Relaxed structures: Au(111) on CdF2(111) (fluorite structure)

The metal film is strained to fit the substrate, and the learned potential PET-MAD placed it. DFT then relaxed the substrate's upper half and the film's two nearest planes, with the rest of the film rigid.

The substrate's slab alone (21 Cd and 42 F atoms), relaxed in r2SCAN+rVV10:
63
Lattice="-1.8966 9.8551 0 -7.5864 -6.57 0 0 0 28.6903" pbc="T T F"
F -7.589 -4.382 5.5
F -5.692 -1.097 5.5
F -1.899 -1.097 5.5
F -7.589 2.188 5.5
F -3.796 2.188 5.5
F -5.692 5.473 5.5
F -1.899 5.473 5.5
Cd -7.589 -2.193 6.283
Cd -3.795 -2.193 6.283
Cd -5.692 1.092 6.283
Cd -1.899 1.092 6.283
Cd -7.589 4.377 6.283
Cd -3.796 4.377 6.283
Cd -1.899 7.662 6.283
F -5.692 -3.287 7.06
F -7.588 -0.002 7.06
F -3.795 -0.002 7.06
F -0.002 -0.002 7.06
F -5.692 3.283 7.06
F -1.899 3.283 7.06
F -3.795 6.567 7.06
F -7.587 -2.191 8.609
F -3.794 -2.191 8.609
F -5.691 1.094 8.609
F -1.897 1.094 8.609
F -7.587 4.379 8.609
F -3.794 4.379 8.609
F -1.897 7.664 8.609
Cd -5.69 -3.285 9.387
Cd -7.586 0 9.387
Cd -3.793 0 9.387
Cd 0 0 9.387
Cd -5.69 3.285 9.387
Cd -1.897 3.285 9.387
Cd -3.793 6.57 9.387
F -7.587 -4.381 10.165
F -5.691 -1.096 10.165
F -1.897 -1.096 10.165
F -7.587 2.189 10.165
F -3.794 2.189 10.165
F -5.691 5.474 10.165
F -1.897 5.474 10.165
F -5.692 -3.287 11.714
F -7.589 -0.002 11.714
F -3.796 -0.002 11.714
F -0.002 -0.002 11.714
F -5.692 3.283 11.714
F -1.899 3.283 11.714
F -3.796 6.568 11.714
Cd -7.59 -4.383 12.49
Cd -5.693 -1.098 12.49
Cd -1.9 -1.098 12.49
Cd -7.59 2.187 12.49
Cd -3.796 2.187 12.49
Cd -5.693 5.472 12.49
Cd -1.9 5.472 12.49
F -7.59 -2.192 13.274
F -3.797 -2.192 13.274
F -5.693 1.093 13.274
F -1.9 1.093 13.274
F -7.59 4.378 13.274
F -3.797 4.378 13.274
F -1.9 7.662 13.274

The strained film alone (48 Au atoms), relaxed in r2SCAN+rVV10:
48
Lattice="-1.8966 9.8551 0 -7.5864 -6.57 0 0 0 28.6903" pbc="T T F"
Au -5.988 -3.656 15.516
Au -7.885 -1.466 15.516
Au -5.04 -0.918 15.516
Au -2.195 -0.371 15.516
Au -6.937 1.272 15.516
Au -4.092 1.819 15.516
Au -1.247 2.367 15.516
Au -8.833 3.462 15.516
Au -5.988 4.009 15.516
Au -3.144 4.557 15.516
Au -5.04 6.747 15.516
Au -2.195 7.294 15.516
Au -7.254 -4.752 17.916
Au -6.306 -2.014 17.916
Au -3.461 -1.467 17.916
Au -8.203 0.176 17.916
Au -5.358 0.723 17.916
Au -2.513 1.271 17.916
Au -7.254 2.913 17.916
Au -4.41 3.461 17.916
Au -1.565 4.008 17.916
Au -6.306 5.651 17.916
Au -3.461 6.198 17.916
Au -2.513 8.936 17.916
Au -7.568 -3.108 20.26
Au -4.723 -2.561 20.26
Au -6.62 -0.371 20.26
Au -3.775 0.177 20.26
Au -0.93 0.724 20.26
Au -8.517 1.819 20.26
Au -5.672 2.367 20.26
Au -2.827 2.914 20.26
Au -7.568 4.557 20.26
Au -4.723 5.104 20.26
Au -1.879 5.652 20.26
Au -3.775 7.842 20.26
Au -5.988 -3.656 22.627
Au -7.884 -1.466 22.627
Au -5.04 -0.918 22.627
Au -2.195 -0.371 22.627
Au -6.936 1.272 22.627
Au -4.091 1.819 22.627
Au -1.246 2.367 22.627
Au -8.833 3.462 22.627
Au -5.988 4.009 22.627
Au -3.143 4.557 22.627
Au -5.04 6.747 22.627
Au -2.195 7.294 22.627
